Relaxed structures from a DFT study of gaseous WF4(NH2); name: amidotetrafluorotungsten

They can include metastable forms and fragments. An ion may have rearranged or come apart. Learned potentials proposed many of the starting structures.

The neutral form of WF4(NH2) (4 F, 2 H, 1 N and 1 W atoms, doublet), relaxed in ωB97X-D3(BJ):
8
pbc="F F F"
W -0.119 0.321 0.582
F -1.576 1.229 -0.232
F -1.295 -0.611 1.651
F 0.816 1.905 0.69
F 1.341 -0.597 1.377
N 0.213 -0.576 -1.042
H -0.342 -0.424 -1.873
H 0.962 -1.247 -1.153

The cation of WF4(NH2) (4 F, 2 H, 1 N and 1 W atoms, charge +1, singlet), relaxed in ωB97X-D3(BJ):
8
pbc="F F F"
W -0.125 0.303 0.57
F -1.497 1.125 -0.278
F -1.263 -0.527 1.696
F 0.702 1.882 0.846
F 1.285 -0.602 1.255
N 0.229 -0.557 -1.045
H -0.325 -0.405 -1.884
H 0.993 -1.219 -1.161

The anion of WF4(NH2) (4 F, 2 H, 1 N and 1 W atoms, charge -1, triplet), relaxed in ωB97X-D3(BJ):
8
pbc="F F F"
W -0.171 0.219 0.577
F -1.729 1.175 -0.268
F -1.378 -0.839 1.628
F 0.549 1.897 1.166
F 1.394 -0.749 1.392
N 0.347 -0.441 -1.167
H -0.162 -0.226 -2.012
H 1.151 -1.035 -1.316
